Relaxed structures from a DFT study of Cl at the coincidence interface of Cu(111) with Ta-terminated rock-salt TaN(111)

They can include metastable forms and reference structures, such as a clean host or a free molecule. Learned potentials proposed many of the starting structures, and made any amorphous part.

A slab (ClCu91N27Ta36), relaxed in r2SCAN with the first 31 atoms held:
155
Lattice="8.849 2.1896 0 -6.3207 6.5687 0 0 0 35.55" pbc="T T F"
N 3.069 7.155 13.028
N 7.215 2.768 13.059
N 2.068 4.055 13.083
N 5.17 4.877 13.058
N -0.067 6.263 13.091
N 1.239 1.227 13.166
N 4.241 1.917 13.184
N -0.879 3.367 13.219
N -2.952 5.534 13.167
Ta 1.726 5.855 14.301
Ta -3.363 7.284 14.332
Ta 0.859 2.966 14.448
Ta 3.802 3.659 14.387
Ta -1.238 5.134 14.439
Ta 4.595 6.515 14.43
Ta -0.328 8.025 14.405
Ta 2.549 8.716 14.428
Ta 6.714 4.328 14.551
Cu 2.815 2.217 16.544
Cu 1.881 4.418 16.527
Cu 0.386 6.465 16.525
Cu 2.893 6.743 16.546
Cu 5.226 2.514 16.648
Cu 4.375 4.782 16.629
Cu -4.516 6.466 16.57
Cu -1.986 6.762 16.557
Cu 0.352 1.827 16.685
Cu 7.64 2.165 16.657
Cu -0.539 4.129 16.67
Cu -2.955 4.54 16.66
Cu -2.065 2.259 17.023
Cl -4.429 6.261 4.693
Ta 0.126 0.148 6.468
Ta 3.163 0.917 6.547
Ta -1.944 2.331 6.49
Ta -4.047 4.479 6.471
Ta 6.02 1.567 6.619
Ta 0.999 3.061 6.605
Ta 3.921 3.752 6.621
Ta -1.1 5.242 6.606
Ta 1.853 5.984 6.764
N -4.487 6.209 7.73
N -0.317 1.81 7.82
N 5.657 3.317 7.778
N -2.402 3.978 7.822
N 1.456 7.839 7.847
N 3.694 5.514 7.857
N 2.627 2.466 7.962
N 0.346 4.535 7.972
N -1.629 6.893 7.963
Ta 2.233 4.326 8.972
Ta 0.217 6.428 8.977
Ta 1.242 1.16 9.188
Ta 7.264 2.841 9.241
Ta 5.253 4.936 9.241
Ta -2.988 5.564 9.194
Ta 3.112 7.196 9.194
Ta 4.448 2.15 9.258
Ta -0.882 3.353 9.286
N 3.083 0.847 10.229
N 1.033 3.032 10.29
N -1.124 5.274 10.289
N 3.738 3.804 10.465
N 1.749 5.881 10.499
N -0.256 7.946 10.477
N 4.633 6.536 10.662
N 2.515 8.736 10.67
N 6.732 4.343 10.781
Ta 2.556 2.372 11.743
Ta 5.394 3.071 11.743
Ta 0.358 4.54 11.743
Ta -4.452 6.234 11.733
Ta -1.735 6.812 11.744
Ta -0.266 1.857 11.773
Ta -2.349 4.015 11.769
Ta 3.381 5.315 11.928
Ta 1.24 7.534 11.94
Cu 1.719 5.877 18.647
Cu 1.741 1.473 18.729
Cu 4.215 1.509 18.72
Cu 3.032 3.708 18.651
Cu -0.812 5.838 18.662
Cu -3.313 5.915 18.728
Cu 4.269 5.978 18.724
Cu 0.359 8.036 18.739
Cu 2.941 8.103 18.664
Cu 0.536 3.624 18.752
Cu -0.808 1.455 18.88
Cu -2.032 3.731 18.88
Cu 5.47 3.712 18.863
Cu 2.983 5.151 20.748
Cu 0.479 0.762 20.834
Cu 2.986 0.772 20.818
Cu 1.743 2.955 20.802
Cu 4.228 2.95 20.827
Cu -4.605 5.17 20.789
Cu -2.072 5.178 20.838
Cu 0.457 5.152 20.76
Cu -0.825 7.326 20.798
Cu 1.719 7.338 20.755
Cu 6.765 2.943 20.858
Cu -0.788 2.963 20.861
Cu 5.502 5.168 20.853
Cu 1.717 4.42 22.845
Cu 0.457 6.608 22.847
Cu 2.982 6.602 22.84
Cu -2.074 2.227 22.899
Cu 0.462 2.224 22.89
Cu 2.978 2.224 22.89
Cu 5.503 2.222 22.887
Cu 8.046 2.217 22.875
Cu -3.34 4.424 22.886
Cu -0.806 4.426 22.881
Cu 4.236 4.416 22.874
Cu -4.597 6.601 22.887
Cu -2.074 6.614 22.892
Cu -0.811 1.495 24.946
Cu -2.075 3.692 24.946
Cu 0.454 3.69 24.934
Cu 2.974 3.691 24.935
Cu 5.503 3.69 24.945
Cu -0.808 5.883 24.937
Cu 1.716 5.879 24.918
Cu 4.242 5.879 24.932
Cu 0.452 8.067 24.934
Cu 2.982 8.061 24.935
Cu 1.716 1.496 24.951
Cu 4.242 1.502 24.953
Cu -3.338 5.879 24.952
Cu 0.45 0.759 27
Cu 2.978 0.763 27.007
Cu -0.813 2.953 26.996
Cu 1.712 2.953 26.998
Cu 4.238 2.956 27.001
Cu 6.768 2.953 26.996
Cu -4.606 5.141 26.999
Cu -2.074 5.145 27.001
Cu 0.452 5.144 26.99
Cu 2.976 5.144 26.99
Cu 5.505 5.145 26.997
Cu -0.812 7.334 26.999
Cu 1.714 7.331 26.99
Cu -2.079 2.223 29.037
Cu 0.449 2.221 29.039
Cu 2.977 2.222 29.044
Cu 5.506 2.224 29.039
Cu 8.034 2.221 29.037
Cu -3.341 4.412 29.04
Cu -0.812 4.412 29.037
Cu 1.714 4.412 29.035
Cu 4.241 4.413 29.038
Cu -4.607 6.599 29.044
Cu -2.076 6.602 29.043
Cu 0.451 6.601 29.036
Cu 2.978 6.6 29.036

A slab (ClCu91N27Ta36), relaxed in r2SCAN with the first 31 atoms held:
155
Lattice="8.849 2.1896 0 -6.3207 6.5687 0 0 0 35.55" pbc="T T F"
N 3.069 7.155 13.028
N 7.215 2.768 13.059
N 2.068 4.055 13.083
N 5.17 4.877 13.058
N -0.067 6.263 13.091
N 1.239 1.227 13.166
N 4.241 1.917 13.184
N -0.879 3.367 13.219
N -2.952 5.534 13.167
Ta 1.726 5.855 14.301
Ta -3.363 7.284 14.332
Ta 0.859 2.966 14.448
Ta 3.802 3.659 14.387
Ta -1.238 5.134 14.439
Ta 4.595 6.515 14.43
Ta -0.328 8.025 14.405
Ta 2.549 8.716 14.428
Ta 6.714 4.328 14.551
Cu 2.815 2.217 16.544
Cu 1.881 4.418 16.527
Cu 0.386 6.465 16.525
Cu 2.893 6.743 16.546
Cu 5.226 2.514 16.648
Cu 4.375 4.782 16.629
Cu -4.516 6.466 16.57
Cu -1.986 6.762 16.557
Cu 0.352 1.827 16.685
Cu 7.64 2.165 16.657
Cu -0.539 4.129 16.67
Cu -2.955 4.54 16.66
Cu -2.065 2.259 17.023
Cl 7.239 2.7 4.749
Ta 0.276 0.163 6.485
Ta -1.915 2.446 6.45
Ta -4.051 4.545 6.524
Ta 3.096 0.887 6.615
Ta 5.923 1.488 6.616
Ta 1.008 3.069 6.649
Ta -1.112 5.237 6.615
Ta 3.905 3.783 6.728
Ta 1.845 5.965 6.785
N 5.755 3.344 7.685
N 1.443 7.862 7.701
N -0.33 1.816 7.829
N -2.413 3.999 7.882
N 3.7 5.576 7.898
N -4.488 6.181 7.888
N 2.576 2.42 8.002
N 0.37 4.594 8.009
N -1.627 6.874 7.999
Ta 2.263 4.301 8.996
Ta 0.233 6.484 9.03
Ta 4.443 2.171 9.158
Ta 7.248 2.78 9.203
Ta 5.246 4.877 9.209
Ta 2.989 7.177 9.167
Ta 1.224 1.198 9.251
Ta -0.874 3.363 9.296
Ta -2.913 5.608 9.307
N 3.096 0.898 10.267
N 1.032 3.058 10.333
N -1.074 5.271 10.337
N 3.755 3.765 10.494
N 1.747 5.859 10.529
N -0.32 7.971 10.509
N 4.602 6.522 10.579
N 6.736 4.327 10.742
N 2.505 8.726 10.68
Ta -4.468 6.206 11.719
Ta -0.276 1.836 11.764
Ta 2.554 2.36 11.771
Ta 5.409 3.083 11.778
Ta -2.38 4.001 11.754
Ta 0.363 4.544 11.774
Ta -1.756 6.796 11.771
Ta 3.387 5.322 11.924
Ta 1.236 7.54 11.932
Cu 1.716 5.871 18.647
Cu 1.739 1.464 18.729
Cu 4.213 1.502 18.72
Cu 3.029 3.702 18.651
Cu -0.815 5.83 18.662
Cu -3.316 5.907 18.73
Cu 4.266 5.97 18.726
Cu 0.357 8.029 18.738
Cu 2.939 8.095 18.665
Cu 0.533 3.615 18.751
Cu -0.811 1.447 18.879
Cu -2.036 3.724 18.882
Cu 5.469 3.706 18.861
Cu 2.979 5.139 20.748
Cu 0.475 0.749 20.833
Cu 2.982 0.76 20.819
Cu 1.739 2.942 20.801
Cu 4.225 2.938 20.827
Cu 0.453 5.139 20.759
Cu -4.609 5.157 20.791
Cu -2.077 5.166 20.84
Cu -0.828 7.313 20.797
Cu 1.715 7.325 20.755
Cu 6.761 2.93 20.857
Cu -0.792 2.95 20.861
Cu 5.497 5.155 20.854
Cu 1.711 4.403 22.845
Cu 0.451 6.591 22.846
Cu 2.976 6.585 22.84
Cu -2.079 2.21 22.899
Cu 0.457 2.207 22.889
Cu 2.973 2.208 22.889
Cu 5.498 2.206 22.886
Cu 8.04 2.201 22.875
Cu -3.346 4.407 22.887
Cu -0.811 4.41 22.881
Cu 4.23 4.399 22.874
Cu -4.602 6.585 22.887
Cu -2.08 6.598 22.893
Cu -0.817 1.475 24.946
Cu -2.081 3.672 24.946
Cu 0.447 3.67 24.935
Cu 2.968 3.671 24.936
Cu 5.497 3.67 24.944
Cu -0.814 5.863 24.937
Cu 1.709 5.859 24.918
Cu 4.235 5.859 24.933
Cu 0.445 8.047 24.933
Cu 2.975 8.041 24.935
Cu 1.709 1.476 24.951
Cu 4.236 1.482 24.953
Cu -3.344 5.859 24.952
Cu 0.443 0.737 27
Cu 2.971 0.741 27.008
Cu -0.82 2.93 26.996
Cu 1.704 2.931 26.998
Cu 4.23 2.933 27.001
Cu 6.761 2.931 26.996
Cu -4.614 5.119 26.999
Cu -2.082 5.123 27.001
Cu 0.444 5.121 26.99
Cu 2.968 5.122 26.99
Cu 5.497 5.123 26.997
Cu -0.82 7.312 26.999
Cu 1.706 7.309 26.99
Cu -2.087 2.199 29.037
Cu 0.441 2.196 29.039
Cu 2.969 2.198 29.044
Cu 5.498 2.2 29.039
Cu 8.026 2.197 29.037
Cu -3.349 4.388 29.04
Cu -0.82 4.388 29.038
Cu 1.706 4.388 29.036
Cu 4.233 4.389 29.038
Cu -4.615 6.576 29.044
Cu -2.084 6.578 29.044
Cu 0.443 6.577 29.036
Cu 2.969 6.576 29.036

A slab (ClCu91N27Ta36), relaxed in r2SCAN with the first 31 atoms held:
155
Lattice="8.849 2.1896 0 -6.3207 6.5687 0 0 0 35.55" pbc="T T F"
N 3.069 7.155 13.028
N 7.215 2.768 13.059
N 2.068 4.055 13.083
N 5.17 4.877 13.058
N -0.067 6.263 13.091
N 1.239 1.227 13.166
N 4.241 1.917 13.184
N -0.879 3.367 13.219
N -2.952 5.534 13.167
Ta 1.726 5.855 14.301
Ta -3.363 7.284 14.332
Ta 0.859 2.966 14.448
Ta 3.802 3.659 14.387
Ta -1.238 5.134 14.439
Ta 4.595 6.515 14.43
Ta -0.328 8.025 14.405
Ta 2.549 8.716 14.428
Ta 6.714 4.328 14.551
Cu 2.815 2.217 16.544
Cu 1.881 4.418 16.527
Cu 0.386 6.465 16.525
Cu 2.893 6.743 16.546
Cu 5.226 2.514 16.648
Cu 4.375 4.782 16.629
Cu -4.516 6.466 16.57
Cu -1.986 6.762 16.557
Cu 0.352 1.827 16.685
Cu 7.64 2.165 16.657
Cu -0.539 4.129 16.67
Cu -2.955 4.54 16.66
Cu -2.065 2.259 17.023
Ta -1.973 2.307 6.516
Ta 0.162 0.094 6.564
Ta 3.096 0.855 6.596
Ta 5.983 1.533 6.604
Ta 0.989 3.022 6.597
Ta 3.886 3.72 6.606
Ta -4.099 4.518 6.565
Ta -1.143 5.233 6.598
Ta 1.825 5.958 6.771
N -0.331 1.806 7.837
N 5.633 3.295 7.778
N -2.409 3.966 7.844
N 0.339 4.53 7.947
N 3.697 5.441 7.87
N -4.489 6.206 7.859
N 1.381 7.846 7.859
N 2.627 2.466 7.967
N -1.63 6.894 7.968
Ta 2.208 4.315 8.974
Ta 0.203 6.406 8.977
Ta 3.05 7.137 9.14
Ta 1.234 1.207 9.245
Ta 4.442 2.147 9.248
Ta 7.237 2.853 9.247
Ta 5.263 4.907 9.248
Ta -0.884 3.35 9.287
Ta -2.943 5.56 9.254
N 3.083 0.85 10.247
N 1.027 3.057 10.322
N -1.098 5.265 10.319
N 3.733 3.794 10.463
N 1.742 5.875 10.495
N -0.267 7.944 10.477
N 4.605 6.54 10.612
N 2.518 8.709 10.621
N 6.735 4.345 10.8
Ta 5.391 3.071 11.746
Ta -4.461 6.225 11.729
Ta -0.267 1.833 11.767
Ta 2.562 2.367 11.755
Ta -2.373 4.015 11.764
Ta 0.362 4.545 11.762
Ta -1.74 6.815 11.755
Ta 3.385 5.315 11.922
Ta 1.241 7.537 11.934
Cu 1.718 5.878 18.649
Cu 1.742 1.472 18.729
Cu 4.216 1.509 18.719
Cu 3.032 3.709 18.653
Cu -0.811 5.838 18.663
Cu -3.313 5.915 18.728
Cu 4.269 5.979 18.722
Cu 0.36 8.037 18.741
Cu 2.942 8.103 18.664
Cu 0.537 3.623 18.75
Cu -0.808 1.456 18.879
Cu -2.032 3.731 18.88
Cu 5.471 3.714 18.864
Cu 2.985 5.151 20.747
Cu 0.48 0.761 20.833
Cu 2.99 0.771 20.82
Cu 4.23 2.949 20.827
Cu 1.744 2.953 20.8
Cu 0.456 5.15 20.762
Cu -4.603 5.169 20.79
Cu -2.071 5.178 20.839
Cu -0.824 7.326 20.798
Cu 1.721 7.338 20.755
Cu 6.766 2.943 20.858
Cu -0.787 2.963 20.861
Cu 5.502 5.17 20.856
Cu 1.718 4.418 22.843
Cu 0.458 6.606 22.845
Cu 2.984 6.602 22.838
Cu -2.074 2.227 22.898
Cu 0.463 2.224 22.889
Cu 2.98 2.224 22.888
Cu 5.505 2.22 22.886
Cu 8.047 2.217 22.874
Cu -3.337 4.427 22.893
Cu -0.807 4.425 22.888
Cu 4.236 4.415 22.873
Cu -4.594 6.601 22.884
Cu -2.069 6.611 22.899
Cu -0.809 1.495 24.941
Cu 0.459 3.689 24.934
Cu 2.976 3.69 24.937
Cu 5.501 3.687 24.944
Cu -0.795 5.877 24.946
Cu 1.722 5.874 24.916
Cu 4.242 5.874 24.931
Cu 0.453 8.064 24.929
Cu 2.986 8.059 24.93
Cu 1.719 1.499 24.95
Cu 4.243 1.504 24.953
Cu -2.082 3.684 24.954
Cu -3.336 5.889 24.96
Cu 0.456 0.755 26.987
Cu 2.981 0.783 27.033
Cu -0.808 2.954 26.982
Cu 1.723 2.955 27.017
Cu 4.233 2.959 27.02
Cu 6.771 2.954 26.984
Cu -4.601 5.136 26.984
Cu -2.071 5.143 26.983
Cu 0.473 5.131 27.017
Cu 2.978 5.133 27.008
Cu 5.489 5.133 27.022
Cu -0.815 7.332 26.985
Cu 1.714 7.327 26.977
Cu -2.064 2.22 29.027
Cu 0.42 2.197 29.008
Cu 5.542 2.204 29.009
Cu 8.037 2.218 29.029
Cu -3.331 4.427 29.028
Cu -0.827 4.406 29.026
Cu -4.61 6.586 29.034
Cu -2.062 6.584 29.032
Cu 0.448 6.609 29.027
Cu 2.979 6.635 29.005
Cu 2.981 2.166 29.099
Cu 1.67 4.435 29.09
Cu 4.29 4.44 29.094
Cl 2.981 3.684 30.911

A slab (ClCu90N27Ta36), relaxed in r2SCAN with the first 31 atoms held:
154
Lattice="8.849 2.1896 0 -6.3207 6.5687 0 0 0 35.55" pbc="T T F"
N 3.069 7.155 13.028
N 7.215 2.768 13.059
N 2.068 4.055 13.083
N 5.17 4.877 13.058
N -0.067 6.263 13.091
N 1.239 1.227 13.166
N 4.241 1.917 13.184
N -0.879 3.367 13.219
N -2.952 5.534 13.167
Ta 1.726 5.855 14.301
Ta -3.363 7.284 14.332
Ta 0.859 2.966 14.448
Ta 3.802 3.659 14.387
Ta -1.238 5.134 14.439
Ta 4.595 6.515 14.43
Ta -0.328 8.025 14.405
Ta 2.549 8.716 14.428
Ta 6.714 4.328 14.551
Cu 2.815 2.217 16.544
Cu 1.881 4.418 16.527
Cu 0.386 6.465 16.525
Cu 2.893 6.743 16.546
Cu 5.226 2.514 16.648
Cu 4.375 4.782 16.629
Cu -4.516 6.466 16.57
Cu -1.986 6.762 16.557
Cu 0.352 1.827 16.685
Cu 7.64 2.165 16.657
Cu -0.539 4.129 16.67
Cu -2.955 4.54 16.66
Cu -2.065 2.259 17.023
Cl -2.002 2.248 3.937
Ta -1.826 2.439 6.205
Ta 0.291 0.203 6.484
Ta -3.978 4.632 6.485
Ta 3.175 0.923 6.614
Ta 1.054 3.119 6.644
Ta -1.034 5.286 6.643
Ta 1.913 6.035 6.744
Ta 6.083 1.585 6.754
Ta 3.95 3.811 6.751
N 5.837 3.484 7.625
N -0.27 1.846 7.835
N -2.358 4.02 7.839
N 3.72 5.631 7.807
N 1.576 7.857 7.801
N -4.468 6.22 7.86
N 2.566 2.435 8.008
N 0.429 4.606 8.046
N -1.655 6.826 8.006
Ta 4.464 2.161 9.037
Ta 2.331 4.331 9.027
Ta 0.231 6.515 9.031
Ta 7.262 2.829 9.176
Ta 5.241 4.932 9.175
Ta 3.072 7.154 9.209
Ta 1.285 1.207 9.28
Ta -0.85 3.38 9.277
Ta -2.935 5.602 9.285
N 3.169 0.924 10.269
N 1.052 3.074 10.327
N -1.078 5.286 10.326
N 3.833 3.708 10.506
N 1.744 5.872 10.534
N -0.346 8.039 10.509
N 6.725 4.336 10.711
N 4.631 6.509 10.654
N 2.489 8.733 10.662
Ta -4.471 6.216 11.72
Ta -0.269 1.84 11.762
Ta 2.54 2.357 11.772
Ta -2.364 4.011 11.758
Ta 0.361 4.54 11.774
Ta -1.744 6.793 11.772
Ta 5.439 3.103 11.869
Ta 3.377 5.327 11.916
Ta 1.249 7.527 11.919
Cu 1.718 5.872 18.648
Cu 1.741 1.466 18.728
Cu 4.215 1.503 18.72
Cu 3.031 3.703 18.653
Cu -0.813 5.831 18.662
Cu -3.315 5.908 18.729
Cu 4.267 5.971 18.728
Cu 0.361 8.03 18.741
Cu 2.941 8.097 18.668
Cu 0.535 3.617 18.752
Cu -0.809 1.45 18.881
Cu -2.034 3.725 18.883
Cu 5.471 3.706 18.863
Cu 0.478 0.752 20.834
Cu 2.984 0.762 20.818
Cu 1.74 2.944 20.801
Cu 4.227 2.939 20.827
Cu 0.455 5.141 20.761
Cu 2.981 5.14 20.751
Cu -4.606 5.158 20.792
Cu -2.074 5.168 20.84
Cu -0.825 7.317 20.798
Cu 1.718 7.328 20.757
Cu 6.765 2.934 20.859
Cu -0.791 2.953 20.863
Cu 5.5 5.156 20.856
Cu 1.713 4.406 22.847
Cu 0.455 6.597 22.847
Cu 2.982 6.588 22.842
Cu -2.076 2.215 22.908
Cu 0.457 2.211 22.891
Cu 2.975 2.212 22.887
Cu 5.503 2.213 22.887
Cu 8.045 2.207 22.877
Cu -3.341 4.41 22.888
Cu -0.81 4.415 22.884
Cu 4.235 4.401 22.877
Cu -4.598 6.588 22.886
Cu -2.075 6.604 22.89
Cu 1.711 1.478 24.945
Cu 4.24 1.489 24.948
Cu 0.444 3.671 24.933
Cu 2.969 3.673 24.934
Cu -3.337 5.862 24.946
Cu -0.811 5.87 24.936
Cu 1.714 5.863 24.916
Cu 4.246 5.858 24.932
Cu 2.982 8.044 24.933
Cu 0.451 8.058 24.933
Cu -0.815 1.48 24.957
Cu -2.077 3.673 24.958
Cu 5.504 3.675 24.956
Cu 0.441 0.744 26.998
Cu 2.976 0.745 26.994
Cu -0.835 2.923 27.032
Cu 1.706 2.936 26.985
Cu 4.242 2.942 27
Cu 6.767 2.958 27.033
Cu -4.607 5.119 26.986
Cu -2.075 5.119 26.999
Cu 0.451 5.123 26.981
Cu 2.976 5.129 26.981
Cu 5.523 5.115 27.034
Cu -0.812 7.319 26.986
Cu 1.708 7.314 26.981
Cu 0.472 2.2 29.006
Cu 2.981 2.203 29.04
Cu 5.489 2.184 29.007
Cu 8.046 2.18 29.006
Cu -3.355 4.416 29.008
Cu -0.802 4.416 29.007
Cu 1.703 4.393 29.032
Cu 4.214 4.393 29.007
Cu -4.612 6.586 29.04
Cu -2.082 6.578 29.039
Cu 0.453 6.59 29.033
Cu 2.98 6.574 29.033

A slab (ClCu91N27Ta36), relaxed in r2SCAN with the first 31 atoms held:
155
Lattice="8.849 2.1896 0 -6.3207 6.5687 0 0 0 35.55" pbc="T T F"
N 3.069 7.155 13.028
N 7.215 2.768 13.059
N 2.068 4.055 13.083
N 5.17 4.877 13.058
N -0.067 6.263 13.091
N 1.239 1.227 13.166
N 4.241 1.917 13.184
N -0.879 3.367 13.219
N -2.952 5.534 13.167
Ta 1.726 5.855 14.301
Ta -3.363 7.284 14.332
Ta 0.859 2.966 14.448
Ta 3.802 3.659 14.387
Ta -1.238 5.134 14.439
Ta 4.595 6.515 14.43
Ta -0.328 8.025 14.405
Ta 2.549 8.716 14.428
Ta 6.714 4.328 14.551
Cu 2.815 2.217 16.544
Cu 1.881 4.418 16.527
Cu 0.386 6.465 16.525
Cu 2.893 6.743 16.546
Cu 5.226 2.514 16.648
Cu 4.375 4.782 16.629
Cu -4.516 6.466 16.57
Cu -1.986 6.762 16.557
Cu 0.352 1.827 16.685
Cu 7.64 2.165 16.657
Cu -0.539 4.129 16.67
Cu -2.955 4.54 16.66
Cu -2.065 2.259 17.023
Ta -1.972 2.308 6.516
Ta 0.163 0.094 6.563
Ta 3.096 0.856 6.597
Ta 5.983 1.534 6.604
Ta 0.989 3.022 6.597
Ta 3.887 3.721 6.606
Ta -4.099 4.519 6.564
Ta -1.143 5.234 6.598
Ta 1.825 5.958 6.771
N -0.331 1.806 7.837
N 5.633 3.295 7.777
N -2.41 3.967 7.844
N 0.338 4.531 7.947
N 3.697 5.441 7.87
N -4.49 6.206 7.859
N 1.38 7.847 7.858
N 2.626 2.467 7.967
N -1.63 6.893 7.968
Ta 2.207 4.316 8.975
Ta 0.203 6.406 8.979
Ta 3.048 7.136 9.139
Ta 1.234 1.208 9.245
Ta 4.442 2.147 9.248
Ta 7.237 2.853 9.247
Ta 5.263 4.907 9.248
Ta -0.885 3.35 9.287
Ta -2.943 5.56 9.254
N 3.082 0.85 10.246
N 1.026 3.058 10.322
N -1.098 5.266 10.319
N 3.733 3.795 10.463
N 1.741 5.875 10.497
N -0.267 7.944 10.477
N 4.604 6.541 10.611
N 2.518 8.708 10.621
N 6.735 4.345 10.8
Ta 5.391 3.071 11.746
Ta -4.461 6.226 11.73
Ta -0.268 1.833 11.766
Ta 2.562 2.367 11.754
Ta -2.373 4.015 11.763
Ta 0.361 4.545 11.762
Ta -1.741 6.815 11.754
Ta 3.385 5.315 11.922
Ta 1.241 7.538 11.934
Cu 1.718 5.876 18.644
Cu 1.74 1.472 18.73
Cu 4.215 1.508 18.721
Cu 3.03 3.707 18.651
Cu -0.813 5.837 18.662
Cu -3.314 5.913 18.73
Cu 4.268 5.976 18.725
Cu 0.359 8.035 18.74
Cu 2.941 8.101 18.664
Cu 0.535 3.621 18.753
Cu -0.809 1.452 18.879
Cu -2.032 3.73 18.88
Cu 5.469 3.712 18.861
Cu 2.982 5.149 20.747
Cu 0.476 0.758 20.835
Cu 2.985 0.77 20.817
Cu 4.228 2.949 20.829
Cu 1.743 2.952 20.803
Cu 0.457 5.149 20.758
Cu -4.606 5.167 20.791
Cu -2.072 5.175 20.84
Cu -0.825 7.323 20.799
Cu 1.718 7.335 20.753
Cu 6.763 2.942 20.858
Cu -0.789 2.958 20.861
Cu 5.503 5.166 20.853
Cu 1.716 4.417 22.844
Cu 0.455 6.604 22.845
Cu 2.981 6.599 22.838
Cu -2.075 2.224 22.906
Cu 0.461 2.22 22.891
Cu 2.978 2.22 22.89
Cu 5.502 2.219 22.889
Cu 8.042 2.213 22.875
Cu -3.34 4.421 22.888
Cu -0.804 4.421 22.88
Cu 4.235 4.417 22.873
Cu -4.597 6.599 22.888
Cu -2.077 6.611 22.893
Cu -0.807 1.484 24.946
Cu -2.073 3.695 24.947
Cu 0.459 3.683 24.936
Cu 2.974 3.684 24.932
Cu 5.494 3.684 24.944
Cu -0.811 5.879 24.933
Cu 1.715 5.874 24.912
Cu 4.24 5.882 24.935
Cu 0.445 8.058 24.936
Cu 2.982 8.058 24.932
Cu 1.718 1.491 24.956
Cu 4.239 1.495 24.958
Cu -3.34 5.877 24.957
Cu 0.463 0.747 27.015
Cu 2.977 0.758 27.038
Cu -0.814 2.947 26.978
Cu 1.722 2.939 27.015
Cu 4.224 2.942 27.015
Cu 6.766 2.949 26.978
Cu 0.453 5.137 26.976
Cu 2.974 5.142 26.975
Cu 5.504 5.141 26.978
Cu -4.606 5.151 27.016
Cu -2.076 5.155 27.016
Cu -0.828 7.324 27.017
Cu 1.71 7.325 26.976
Cu -2.081 2.217 29.024
Cu 0.415 2.231 29.016
Cu 5.534 2.238 29.016
Cu 8.019 2.21 29.023
Cu -3.341 4.37 29.016
Cu -0.803 4.397 29.025
Cu 1.709 4.42 29.023
Cu 4.241 4.421 29.025
Cu 0.463 6.59 29.022
Cu 2.965 6.585 29.023
Cu 2.976 2.262 29.099
Cu -4.649 6.572 29.1
Cu -2.04 6.573 29.099
Cl 2.976 0.756 30.927
